Relaxed structures from a DFT study of interstitial C at the Σ9 (221)[1-10] symmetric tilt grain boundary in CsCl-type NiAl

They can include metastable forms and reference structures, such as a clean host or a free molecule. Learned potentials proposed many of the starting structures, and made any amorphous part.

A periodic cell (Al84CNi84), relaxed in r2SCAN with the first 21 atoms held:
169
Lattice="6.075 6.075 0 -6.075 6.075 0 0 0 27.7289" pbc="T T T"
Al -4.05 4.291 0.31
Al 0 4.291 0.31
Al 4.05 4.291 0.31
Ni 0 2.107 1.282
Ni -4.05 6.519 1.345
Ni 0 6.519 1.345
Ni 4.05 6.519 1.345
Ni -2.025 8.182 1.282
Ni 2.025 8.182 1.282
Ni -2.025 4.365 26.165
Ni 2.025 4.366 26.165
Ni 0 10.44 26.165
Ni -4.05 5.968 26.339
Ni 0 5.968 26.339
Ni 4.05 5.968 26.339
Al -2.025 2.268 27.45
Al 2.025 2.268 27.45
Al 0 8.343 27.45
Al 0 0.327 27.491
Al -2.025 6.402 27.491
Al 2.025 6.402 27.491
Al -2.025 5.576 2.272
Al 2.023 5.578 2.27
Al 0.002 11.653 2.27
Al -2.025 2.736 2.735
Al 2.026 2.736 2.734
Ni -4.053 4.202 2.728
Ni 0 4.202 2.728
Ni 4.048 4.204 2.724
Al -0.002 8.811 2.734
Ni 0.004 1.585 3.645
Ni -2.025 7.656 3.644
Ni 2.02 7.66 3.645
Al -4.049 6.257 3.99
Al -0.001 6.257 3.99
Al 4.05 6.263 3.977
Ni -2.026 4.801 4.516
Ni 2.023 4.807 4.513
Ni -0.001 10.882 4.513
Al 0 3.517 5.02
Al -2.026 9.592 5.01
Al 2.024 9.592 5.021
Ni -2.026 2.16 5.41
Ni 2.027 2.164 5.416
Ni -0.004 8.239 5.415
Al 0.004 0.803 5.93
Al -2.025 6.87 5.929
Al 2.02 6.878 5.93
Ni -4.05 5.539 6.39
Ni -0.001 5.539 6.39
Ni 4.05 5.547 6.357
Al -2.027 4.177 6.885
Al 2.023 4.186 6.883
Al -0.001 10.26 6.883
Ni 0.004 2.828 7.377
Ni -2.027 8.903 7.351
Ni 2.017 8.903 7.377
Al -4.048 7.571 7.813
Al -0.006 7.571 7.813
Al 4.048 7.572 7.799
Ni 0.009 0.144 8.326
Ni -2.026 6.196 8.326
Ni 2.013 6.218 8.326
Al 4.048 4.873 8.71
Al -4.053 4.857 8.759
Al -0.002 4.857 8.759
Ni -2.027 3.543 9.266
Ni 2.025 3.558 9.266
Ni -0.004 9.632 9.266
Al -2.028 8.193 9.712
Al 0.001 2.127 9.754
Al 2.019 8.201 9.754
Ni -4.041 6.835 10.125
Ni -0.014 6.836 10.126
Ni 4.047 6.839 10.089
Al -2.028 5.574 10.859
Al 2.022 5.606 10.865
Al -0.003 11.681 10.865
Ni 4.049 4.135 10.968
Ni -4.054 4.13 11.062
Ni 0.001 4.129 11.062
Al -2.028 2.792 11.579
Al 2.016 2.789 11.577
Al 0.003 8.865 11.578
Ni -2.028 7.773 12.2
Ni 0.001 1.768 12.317
Ni 2.016 7.843 12.316
Ni 4.046 6.237 12.415
Ni -4.06 6.197 12.451
Ni 0.002 6.197 12.451
Al -2.029 9.968 13.265
Al -0.011 3.861 13.559
Al -2.029 5.804 13.624
Al 2.022 5.83 13.625
Al 2.027 9.935 13.558
Al -0.005 11.904 13.625
Al 4.045 7.953 14.134
Al -4.114 7.869 14.151
Al 0.054 7.869 14.151
Ni -2.03 4.029 15.16
Ni 2.194 3.989 15.172
Ni -4.1 5.64 15.203
Ni 0.042 5.64 15.204
Ni 4.046 5.77 15.179
C -2.031 9.917 15.214
Ni -0.181 10.064 15.173
Al -0.012 0.529 16.173
Al -2.028 6.521 16.165
Al 2.03 6.605 16.172
Al 0.014 3.374 16.597
Ni -4.084 7.926 16.613
Ni 0.029 7.927 16.614
Ni 4.048 7.996 16.603
Al 2.005 9.449 16.595
Al -2.028 9.275 17.066
Ni -2.027 4.463 17.551
Ni 1.985 4.525 17.594
Ni 0.037 10.599 17.594
Al -4.046 5.887 17.902
Al -0.01 5.888 17.902
Al 4.047 5.923 17.906
Ni 0 1.264 18.428
Ni -2.028 7.26 18.435
Ni 2.019 7.34 18.427
Al -2.027 2.543 18.928
Al 2.024 2.55 18.933
Al -0.006 8.624 18.933
Ni -0.002 3.895 19.334
Ni 2.023 9.97 19.334
Ni -2.027 10.038 19.381
Al -2.028 5.246 19.856
Al 2.011 5.286 19.864
Al 0.008 11.361 19.864
Ni -4.041 6.607 20.305
Ni -0.014 6.607 20.305
Ni 4.048 6.614 20.313
Al 0.005 1.888 20.806
Al -2.028 7.967 20.803
Al 2.015 7.963 20.806
Ni -2.028 3.228 21.279
Ni 2.028 3.248 21.283
Ni -0.009 9.323 21.283
Al -4.051 4.575 21.728
Al -0.005 4.576 21.728
Al 4.047 4.589 21.75
Ni -2.029 5.936 22.249
Ni 2.012 5.945 22.26
Ni 0.005 12.019 22.26
Al -4.047 7.291 22.675
Al -0.008 7.291 22.675
Al 4.048 7.288 22.679
Ni 0 2.529 23.189
Ni -2.028 8.607 23.192
Ni 2.02 8.603 23.189
Al -2.027 3.944 23.654
Al 2.022 3.947 23.659
Al -0.001 10.022 23.659
Ni -4.05 5.298 24.038
Ni -0.006 5.299 24.038
Ni 4.047 5.302 24.046
Al 0.001 0.493 24.758
Al -2.027 6.566 24.754
Al 2.02 6.568 24.758
Ni -4.052 8.037 24.974
Ni -0.004 8.036 24.974
Ni 4.047 8.036 24.974
Al -0.001 3.266 25.523
Al -2.026 9.339 25.526
Al 2.024 9.34 25.524

A slab (Al84CNi84), relaxed in r2SCAN with the first 21 atoms held:
169
Lattice="6.075 6.075 0 -6.075 6.075 0 0 0 39.63" pbc="T T F"
Ni -2.024 4.349 16.581
Ni 2.026 4.349 16.581
Ni 0.001 10.424 16.581
Ni -4.049 5.957 16.733
Ni 0.001 5.957 16.733
Ni 4.051 5.957 16.733
Al -2.024 2.251 17.849
Al 2.026 2.251 17.849
Al 0.001 8.326 17.849
Al 0.001 0.313 17.891
Al -2.024 6.388 17.891
Al 2.026 6.388 17.891
Al -4.049 4.27 18.435
Al 0.001 4.27 18.435
Al 4.051 4.27 18.435
Ni 0.001 2.087 19.417
Ni -2.024 8.162 19.417
Ni 2.026 8.162 19.417
Ni -4.049 6.499 19.472
Ni 0.001 6.499 19.472
Ni 4.051 6.499 19.472
Al 0.004 0.611 6.496
Al -2.021 6.686 6.496
Al 2.029 6.686 6.496
Ni -4.046 8.021 7.013
Ni 0.004 8.021 7.013
Ni 4.054 8.021 7.013
Al 0.004 3.304 7.236
Al -2.021 9.379 7.236
Al 2.029 9.379 7.236
Ni -2.021 4.578 7.86
Ni 2.029 4.578 7.86
Ni 0.004 10.652 7.86
Al -4.047 5.936 8.208
Al 0.003 5.936 8.208
Al 4.053 5.936 8.208
Ni 0.003 1.225 8.837
Ni -2.022 7.3 8.837
Ni 2.028 7.3 8.837
Al -2.023 2.575 9.283
Al 2.027 2.575 9.283
Al 0.002 8.649 9.283
Ni 0.003 3.94 9.694
Ni -2.022 10.015 9.694
Ni 2.028 10.015 9.694
Al -2.023 5.277 10.21
Al 2.027 5.277 10.21
Al 0.002 11.352 10.21
Ni -4.048 6.619 10.672
Ni 0.002 6.619 10.672
Ni 4.052 6.619 10.672
Al 0.002 1.907 11.177
Al -2.023 7.982 11.177
Al 2.027 7.982 11.177
Ni -2.024 3.258 11.645
Ni 2.026 3.258 11.645
Ni 0.001 9.333 11.645
Al -4.049 4.591 12.102
Al 0.001 4.591 12.102
Al 4.051 4.591 12.102
Ni -2.025 5.954 12.623
Ni 2.025 5.954 12.623
Ni 0 12.029 12.623
Al -4.049 7.307 13.047
Al 0.001 7.307 13.047
Al 4.051 7.307 13.047
Ni 0 2.54 13.568
Ni -2.025 8.615 13.568
Ni 2.025 8.615 13.568
Al -2.025 3.953 14.038
Al 2.026 3.953 14.038
Al 0 10.028 14.038
Ni -4.051 5.316 14.409
Ni -0.001 5.316 14.409
Ni 4.049 5.316 14.409
Al 0 0.491 15.147
Al -2.025 6.566 15.147
Al 2.025 6.566 15.147
Ni -4.05 8.033 15.359
Ni 0 8.033 15.358
Ni 4.049 8.033 15.359
Al 0.001 3.279 15.898
Al -2.024 9.354 15.897
Al 2.026 9.354 15.897
Al -2.025 5.571 20.412
Al 2.026 5.571 20.412
Al 0.001 11.644 20.412
Al -2.024 2.721 20.873
Al 2.025 2.721 20.874
Ni -4.05 4.188 20.869
Ni -0.001 4.19 20.865
Ni 4.049 4.188 20.869
Al 0 8.795 20.875
Ni 0 1.575 21.794
Ni -2.027 7.651 21.799
Ni 2.027 7.652 21.799
Al -4.05 6.248 22.136
Al 4.051 6.248 22.136
Al 0.001 6.25 22.131
Ni -2.026 4.802 22.663
Ni 2.026 4.802 22.663
Ni 0 10.87 22.662
Al 0 3.511 23.162
Al -2.025 9.585 23.171
Al 2.026 9.585 23.171
Ni -2.025 2.152 23.574
Ni 2.024 2.152 23.573
Ni 0 8.225 23.576
Al 0 0.788 24.086
Al -2.026 6.866 24.096
Al 2.026 6.866 24.096
Ni -4.051 5.532 24.54
Ni 0 5.534 24.524
Ni 4.052 5.532 24.54
Al -2.026 4.179 25.042
Al 2.027 4.179 25.042
Al 0 10.249 25.045
Ni 0.001 2.818 25.509
Ni -2.024 8.897 25.53
Ni 2.024 8.897 25.53
Al -4.049 7.561 25.98
Al 0.001 7.556 25.986
Al 4.049 7.561 25.98
Ni 0.001 0.125 26.49
Ni -2.028 6.202 26.512
Ni 2.031 6.201 26.513
Al -4.051 4.856 26.925
Al 0 4.863 26.888
Al 4.053 4.856 26.925
Ni -2.025 3.558 27.427
Ni 2.028 3.558 27.427
Ni 0.002 9.625 27.431
Al 0.001 2.121 27.874
Al -2.022 8.199 27.9
Al 2.023 8.2 27.9
Ni -4.052 6.83 28.311
Ni 0.002 6.811 28.326
Ni 4.053 6.83 28.311
Al -2.025 5.585 29.103
Al 2.027 5.585 29.104
Al 0.001 11.655 29.064
Ni -4.047 4.128 29.243
Ni 0.002 4.135 29.167
Ni 4.051 4.127 29.242
Al -2.027 2.789 29.729
Al 2.029 2.788 29.73
Al 0.001 8.884 29.737
Ni 0.001 1.711 30.358
Ni -2.02 7.804 30.401
Ni 2.023 7.804 30.401
Ni -4.032 6.199 30.64
Ni 4.037 6.198 30.64
Ni 0.002 6.205 30.664
Al 0.003 3.844 31.525
Al -2.069 9.871 31.72
Al 2.074 9.87 31.721
Al 0.003 12.05 31.93
Al -2.049 6.018 32.031
Al 2.054 6.018 32.031
Al -4.078 7.901 32.32
Al 4.082 7.902 32.318
Al 0.001 7.979 32.282
Ni 0.003 5.717 33.122
Ni -1.771 3.973 33.235
Ni 1.776 3.973 33.235
Ni -4.065 5.589 33.158
Ni 4.07 5.59 33.158
Ni 0.002 10.124 33.173
C 0.003 3.99 33.672

A slab (Al84CNi84), relaxed in r2SCAN with the first 21 atoms held:
169
Lattice="6.075 6.075 0 -6.075 6.075 0 0 0 39.63" pbc="T T F"
Ni -2.024 4.349 16.581
Ni 2.026 4.349 16.581
Ni 0.001 10.424 16.581
Ni -4.049 5.957 16.733
Ni 0.001 5.957 16.733
Ni 4.051 5.957 16.733
Al -2.024 2.251 17.849
Al 2.026 2.251 17.849
Al 0.001 8.326 17.849
Al 0.001 0.313 17.891
Al -2.024 6.388 17.891
Al 2.026 6.388 17.891
Al -4.049 4.27 18.435
Al 0.001 4.27 18.435
Al 4.051 4.27 18.435
Ni 0.001 2.087 19.417
Ni -2.024 8.162 19.417
Ni 2.026 8.162 19.417
Ni -4.049 6.499 19.472
Ni 0.001 6.499 19.472
Ni 4.051 6.499 19.472
Al 0.003 0.61 6.496
Al -2.022 6.685 6.496
Al 2.028 6.685 6.496
Ni -4.046 8.02 7.014
Ni 0.004 8.02 7.014
Ni 4.054 8.02 7.014
Al 0.003 3.304 7.236
Al -2.022 9.379 7.236
Al 2.028 9.379 7.236
Ni -2.022 4.577 7.86
Ni 2.028 4.577 7.86
Ni 0.003 10.652 7.86
Al -4.048 5.936 8.208
Al 0.002 5.936 8.208
Al 4.052 5.936 8.208
Ni 0.003 1.225 8.837
Ni -2.022 7.3 8.837
Ni 2.028 7.3 8.837
Al -2.023 2.574 9.283
Al 2.026 2.574 9.283
Al 0.002 8.649 9.283
Ni 0.002 3.94 9.694
Ni -2.023 10.015 9.694
Ni 2.027 10.015 9.694
Al -2.024 5.277 10.21
Al 2.026 5.277 10.21
Al 0.001 11.352 10.21
Ni -4.048 6.618 10.672
Ni 0.002 6.618 10.672
Ni 4.052 6.618 10.672
Al 0.001 1.907 11.177
Al -2.024 7.982 11.177
Al 2.026 7.982 11.177
Ni -2.024 3.257 11.645
Ni 2.026 3.257 11.645
Ni 0.001 9.332 11.645
Al -4.049 4.591 12.102
Al 0.001 4.591 12.102
Al 4.051 4.59 12.102
Ni -2.025 5.954 12.624
Ni 2.025 5.954 12.623
Ni 0 12.028 12.624
Al -4.049 7.306 13.047
Al 0.001 7.306 13.047
Al 4.051 7.306 13.047
Ni 0 2.539 13.568
Ni -2.025 8.614 13.568
Ni 2.025 8.614 13.568
Al -2.024 3.953 14.038
Al 2.026 3.953 14.038
Al 0.001 10.027 14.038
Ni -4.051 5.316 14.409
Ni -0.001 5.316 14.409
Ni 4.05 5.316 14.409
Al 0 0.491 15.147
Al -2.025 6.566 15.147
Al 2.025 6.566 15.147
Ni -4.051 8.033 15.359
Ni 0 8.033 15.359
Ni 4.05 8.033 15.359
Al 0.001 3.279 15.898
Al -2.024 9.354 15.898
Al 2.026 9.354 15.898
Al -2.024 5.572 20.413
Al 2.026 5.572 20.414
Al 0.001 11.646 20.411
Al -2.026 2.721 20.872
Al 2.027 2.721 20.873
Ni -4.051 4.188 20.867
Ni -0.001 4.19 20.867
Ni 4.05 4.189 20.867
Al 0 8.794 20.875
Ni 0 1.58 21.793
Ni -2.024 7.651 21.798
Ni 2.024 7.651 21.799
Al -4.05 6.249 22.135
Al 0 6.248 22.138
Al 4.051 6.249 22.135
Ni -2.029 4.801 22.667
Ni 2.029 4.802 22.667
Ni 0 10.872 22.659
Al 0.001 3.514 23.164
Al -2.022 9.586 23.169
Al 2.022 9.586 23.169
Ni -2.028 2.156 23.568
Ni 2.027 2.156 23.568
Ni 0 8.223 23.579
Al 0 0.794 24.078
Al -2.025 6.864 24.095
Al 2.025 6.864 24.095
Ni -4.053 5.532 24.539
Ni 0 5.527 24.543
Ni 4.053 5.532 24.539
Al -2.029 4.179 25.049
Al 2.028 4.178 25.049
Al 0 10.249 25.043
Ni 0 2.828 25.509
Ni -2.021 8.896 25.525
Ni 2.021 8.896 25.524
Al -4.047 7.565 25.973
Al 0 7.55 25.986
Al 4.046 7.564 25.973
Ni 0 0.137 26.465
Ni -2.027 6.2 26.511
Ni 2.027 6.2 26.511
Al -4.054 4.854 26.925
Al 0 4.865 26.926
Al 4.052 4.853 26.925
Ni -2.028 3.554 27.436
Ni 2.028 3.554 27.437
Ni 0 9.602 27.433
Al -0.001 2.13 27.869
Al -2.021 8.205 27.894
Al 2.02 8.204 27.893
Ni -4.04 6.84 28.305
Ni 0 6.845 28.343
Ni 4.038 6.839 28.304
Al -0.001 11.654 28.921
Al -2.018 5.566 29.082
Al 2.017 5.565 29.083
Ni 0.001 4.108 29.218
Ni -4.055 4.113 29.254
Ni 4.056 4.113 29.254
Al -2.036 2.789 29.751
Al 2.036 2.789 29.751
Al 0 8.919 29.791
Ni 0 1.683 30.337
Ni -2 7.762 30.357
Ni 2 7.761 30.357
Ni -4.01 6.194 30.613
Ni 4.012 6.194 30.613
Ni 0.002 6.125 30.655
Al 0.001 11.79 31.576
Al 0.001 3.783 31.657
Al -2.083 9.794 31.759
Al 2.086 9.793 31.758
Al -2.083 5.998 32.018
Al 2.086 5.998 32.02
Al -0.001 7.808 32.289
Al -4.19 7.874 32.304
Al 4.193 7.874 32.304
Ni -1.993 3.991 33.128
Ni 1.994 3.99 33.128
Ni 0.001 5.557 33.139
Ni 0.001 9.978 33.081
Ni -4.309 5.643 33.175
Ni 4.315 5.645 33.176
C 0.003 11.695 33.697
